Relaxed structures: Cmce Bi2TeO6(010) on F-43m BN(100)

1 cell of Bi2TeO6(010) on 4 of BN(100), with [100] along [01-1]; the film is strained by −4.8% and −5.0% in the plane and +4.9% along its normal. The learned potential PET-MAD placed the film on the substrate, for up to three pairs of terminations. DFT then relaxed up to 6 Å on each side of the interface, with the rest of the substrate held and the rest of the film rigid, and the same atoms of each slab alone.

The strained slab of Cmce Bi2TeO6(010) alone (12 Bi, 36 O and 6 Te atoms), relaxed in r2SCAN+rVV10:
54
Lattice="0 5.1061 0 -5.1061 0 0 0 0 40.32" pbc="T T F"
O -2.026 1.354 7.409
O -3.159 3.909 7.401
Bi -3.681 2.13 8.326
Bi -1.514 4.681 8.339
O -3.242 0.14 9.736
O -1.98 2.695 9.746
O -0.389 0.921 10.991
O -4.828 3.47 10.982
Te -1.36 2.515 11.519
Te -3.856 5.066 11.508
O -2.999 1.608 11.992
O -2.21 4.168 11.982
O -1.025 2.398 13.381
O -4.205 4.928 13.351
Bi -3.939 2.471 14.524
Bi -1.339 5.027 14.524
O -0.078 1.178 15.786
O -0.079 3.748 15.78
O -2.653 1.168 15.929
O -2.638 3.74 15.93
Bi -1.376 2.435 17.195
Bi -3.895 4.99 17.209
O -1.718 0.005 18.322
O -3.543 2.582 18.29
O -4.826 0.914 19.78
O -0.462 3.447 19.767
Te -3.916 2.532 20.146
Te -1.355 5.081 20.169
O -2.982 4.161 20.513
O -2.261 1.62 20.551
O -4.205 2.376 22.003
O -1.025 4.951 22.033
Bi -1.339 2.474 23.176
Bi -3.939 5.024 23.176
O -0.079 1.195 24.432
O -0.078 3.731 24.438
O -2.638 1.187 24.581
O -2.653 3.721 24.581
Bi -1.376 4.988 25.847
Bi -3.895 2.437 25.861
O -3.543 0.029 26.941
O -1.718 2.558 26.973
O -0.453 0.808 28.318
O -4.789 3.363 28.312
Te -1.322 2.454 28.822
Te -3.917 5.008 28.808
O -2.967 1.511 29.362
O -2.275 4.069 29.355
O -0.696 2.273 30.594
O -4.542 4.817 30.585
Bi -1.143 0.26 31.993
Bi -4.078 2.819 31.997
O -4.589 1.038 32.923
O -0.63 3.591 32.932

The interface (32 B, 12 Bi, 32 N, 36 O and 6 Te atoms), relaxed in r2SCAN+rVV10:
118
Lattice="0 5.1061 0 -5.1061 0 0 0 0 53.76" pbc="T T F"
B -0.003 0.002 6.551
B -2.556 2.555 6.551
N -2.554 1.286 6.932
N -0.001 1.27 6.935
N -2.554 3.823 6.935
N -0.001 3.839 6.932
B -3.83 1.277 7.84
B -1.276 1.277 7.84
B -3.829 3.831 7.84
B -1.277 3.83 7.84
N -3.817 0 8.747
N -1.289 0 8.747
N -3.842 2.553 8.747
N -1.264 2.553 8.747
B -2.552 0.001 9.654
B 0 0 9.654
B -5.105 2.554 9.654
B -2.553 2.553 9.654
N -2.553 1.276 10.544
N 0 1.276 10.544
N -2.553 3.83 10.544
N 0 3.83 10.544
B -3.83 1.276 11.446
B -1.276 1.276 11.446
B -3.83 3.83 11.446
B -1.276 3.83 11.446
N -3.83 0 12.349
N -1.276 0 12.349
N -3.83 2.553 12.349
N -1.276 2.553 12.349
B -2.553 0 13.252
B 0 0 13.252
B -2.553 2.553 13.252
B 0 2.553 13.252
N -2.553 1.276 14.154
N 0 1.276 14.154
N -2.553 3.83 14.154
N 0 3.83 14.154
B -3.83 1.276 15.057
B -1.276 1.276 15.057
B -3.83 3.83 15.057
B -1.276 3.83 15.057
N -3.83 0 15.96
N -1.276 0 15.96
N -3.83 2.553 15.96
N -1.276 2.553 15.96
B -2.554 2.555 16.859
B 0 2.559 16.864
B -5.105 5.105 16.859
B -2.554 5.103 16.861
N -2.555 1.287 17.761
N 0 1.272 17.772
N -2.556 3.817 17.754
N 0 3.842 17.763
B -3.831 1.249 18.675
B -1.277 1.249 18.669
B -3.831 3.865 18.671
B -1.279 3.869 18.663
N -3.87 2.564 19.581
N -1.228 2.571 19.56
N -3.793 5.089 19.571
N -1.323 5.092 19.567
B -2.558 0.21 20.235
B -0.001 2.453 20.285
Bi -2.505 2.845 21.369
O -2.561 0.762 21.532
O -0.056 2.29 21.648
Bi -4.772 0.475 22.859
O -3.995 2.137 23.93
O -1.502 0.626 23.969
O -2.297 3.569 25.311
O -4.85 4.295 25.259
Te -1.39 0.109 25.777
Te -3.912 2.64 25.753
O -3.025 0.985 26.183
O -0.446 1.754 26.187
O -3.802 2.975 27.601
O -1.272 4.901 27.631
Bi -3.901 0.108 28.774
Bi -1.345 2.709 28.774
O -2.621 3.955 30.03
O -0.052 3.954 30.036
O -2.614 1.408 30.179
O -0.042 1.422 30.179
Bi -1.309 0.145 31.445
Bi -3.863 2.665 31.459
O -1.456 2.313 32.539
O -3.985 0.487 32.571
O -4.894 3.596 34.03
O -2.321 4.338 34.017
Te -3.955 0.124 34.419
Te -1.406 2.686 34.395
O -0.494 1.031 34.801
O -3.035 1.752 34.763
O -1.249 2.975 36.252
O -3.825 4.901 36.282
Bi -1.348 0.108 37.426
Bi -3.898 2.709 37.425
O -2.605 3.954 38.687
O -0.068 3.955 38.682
O -2.595 1.422 38.83
O -0.061 1.408 38.831
Bi -3.862 0.145 40.096
Bi -1.31 2.665 40.11
O -1.432 0.487 41.223
O -4.009 2.313 41.191
O -2.237 3.558 42.562
O -4.787 4.329 42.568
Te -1.328 0.092 43.071
Te -3.882 2.687 43.058
O -2.942 1.045 43.604
O -0.385 1.737 43.612
O -3.691 3.312 44.834
O -1.147 4.572 44.843
Bi -1.693 2.847 46.246
Bi -4.24 5.019 46.242
O -5.017 3.359 47.173
O -2.465 4.506 47.181
